Relaxed surfaces of As2TeSe2 (C2/m)

Miller indices refer to the conventional cell with roughly a = 15.1 Å, b = 3.9 Å, c = 9.7 Å, beta = 95.2°. A slab's termination, or an adsorbate's site, needn't be the most stable one. Unless it was free, the lattice is the bulk crystal's, which may come from another functional.

A (100) slab (8 As, 8 Se and 4 Te atoms), relaxed in r2SCAN+rVV10:
20
Lattice="3.8416 0 0 0 9.5079 0 0 0 27.7856" pbc="T T F"
Te 0 6.242 7.137
As 1.921 4.917 8.459
Se 1.921 9.413 8.725
As 0 7.866 9.676
Se 0 2.783 10.088
Se 1.921 6.09 10.559
As 1.921 1.045 10.979
Se 0 8.998 11.939
As 0 3.986 12.187
Te 1.921 2.641 13.51
Te 1.921 6.867 14.275
As 0 5.522 15.599
Se 0 0.51 15.847
As 1.921 8.463 16.806
Se 1.921 3.418 17.227
Se 0 6.725 17.697
As 0 1.642 18.109
Se 1.921 0.095 19.06
As 1.921 4.591 19.327
Te 0 3.266 20.648

A (401) slab (16 As, 16 Se and 8 Te atoms), relaxed in r2SCAN+rVV10:
40
Lattice="3.8416 0 0 -1.9208 20.8796 0 0 0 28.0165" pbc="T T F"
Te 0 3.514 7.13
Se 1.921 7.056 7.542
Se 0 10.255 7.855
As 1.921 2.736 8.828
As 0 5.93 8.976
As 1.921 8.896 9.229
As 0 12.007 9.474
Se 1.921 4.558 10.407
Te 1.921 15.505 10.395
Se 0 7.76 10.695
Se 0 19.025 10.805
Se 0 1.313 11.107
Te 1.921 11.221 11.166
As 0 14.693 12.092
As 1.921 17.894 12.224
As 0 20.869 12.533
As 0 3.164 12.669
Te 1.921 6.582 13.642
Se 0 16.519 13.664
Se 1.921 19.728 13.965
Se 0 10.086 14.051
Te 1.921 2.353 14.374
Se 1.921 13.295 14.353
As 0 5.772 15.347
As 1.921 8.945 15.484
As 0 11.921 15.792
As 1.921 15.122 15.924
Se 0 7.622 16.91
Te 0 18.594 16.851
Se 1.921 10.79 17.212
Se 0 1.175 17.322
Se 1.921 4.377 17.61
Te 0 14.31 17.621
As 1.921 17.808 18.543
As 1.921 0.039 18.788
As 0 3.005 19.04
As 1.921 6.199 19.189
Se 1.921 19.56 20.161
Se 1.921 1.88 20.475
Te 0 5.421 20.886

A (201) slab (12 As, 12 Se and 6 Te atoms), relaxed in r2SCAN+rVV10:
30
Lattice="3.8416 0 0 -1.9208 12.3788 0 0 0 29.1955" pbc="T T F"
Se -0.002 0.12 7.162
Se -0.001 9.321 7.68
Te 1.923 5.812 8.183
As -0.003 2.225 8.285
As -0.002 11.538 8.839
As 1.92 8.605 9.353
As 0.001 5.477 10.029
Te 1.917 1.886 10.119
Se 1.92 10.816 10.546
Se 0 7.639 11.09
Se 1.921 4.715 12.601
Se -0.001 1.53 13.179
As 1.92 6.897 13.66
Te 0.001 10.45 13.685
As -0.001 3.789 14.33
As 1.921 0.821 14.866
Te -0.001 6.539 15.511
As 1.921 10.092 15.536
Se 1.922 3.081 16.017
Se 1.921 12.275 16.594
Se 0 9.35 18.106
Se 1.921 6.174 18.65
Te 0.004 2.724 19.076
As -0.001 11.513 19.167
As 1.921 8.384 19.842
As 0.002 5.452 20.357
As 1.924 2.385 20.91
Te 1.919 11.177 21.012
Se 0.001 7.668 21.516
Se 1.923 4.491 22.033

A (40-1) slab (12 As, 12 Se and 6 Te atoms), relaxed in r2SCAN+rVV10:
30
Lattice="3.8416 0 0 1.9208 19.745 0 0 0 29.2021" pbc="T T F"
Te 3.842 8.704 7.122
As 1.921 6.959 7.757
Se 1.921 10.801 9.872
Se 1.921 7.009 10.12
As 3.842 8.983 10.141
Te 3.842 17.096 10.53
As 1.921 15.405 11.325
Se 3.842 12.868 12.194
As 1.921 10.945 12.374
Se 3.842 9.117 12.633
Se 1.921 19.545 13.203
As 3.842 17.741 13.505
Se 1.921 15.792 13.701
Te 1.921 6.186 13.844
As 3.842 4.481 14.612
As 3.842 13.249 14.59
Te 1.921 11.544 15.358
Se 1.921 1.937 15.502
As 1.921 19.734 15.698
Se 3.842 17.93 15.999
Se 3.842 8.613 16.569
As 1.921 6.784 16.829
Se 3.842 4.862 17.008
As 1.921 2.325 17.877
Te 3.842 0.634 18.672
As 3.842 8.747 19.061
Se 1.921 10.721 19.082
Se 1.921 6.929 19.33
As 1.921 10.771 21.446
Te 3.842 9.026 22.08

A (101) slab (12 As, 12 Se and 6 Te atoms), relaxed in r2SCAN+rVV10:
30
Lattice="3.8416 0 0 0 17.852 0 0 0 27.1239" pbc="T T F"
Se 0 16.48 7.131
As 0 0.982 7.522
Se 1.921 13.641 8.632
As 1.921 16.109 9.019
Te 1.921 1.265 9.359
Te 0 10.483 10.211
As 0 13.494 10.447
Se 1.921 4.756 10.929
Se 0 15.975 10.868
As 1.921 7.107 11.38
As 1.921 10.741 12.073
Se 0 1.867 12.447
Se 1.921 13.129 12.397
As 0 4.337 12.82
Te 0 7.336 13.227
Te 1.921 16.587 13.897
As 1.921 1.735 14.304
Se 1.921 4.205 14.677
Se 0 10.794 14.727
As 0 13.183 15.051
As 0 16.817 15.744
Se 0 1.315 16.195
Se 1.921 7.948 16.256
As 1.921 10.429 16.676
Te 1.921 13.44 16.912
Te 0 4.806 17.765
As 0 7.814 18.104
Se 0 10.282 18.492
As 1.921 5.089 19.601
Se 1.921 7.444 19.993
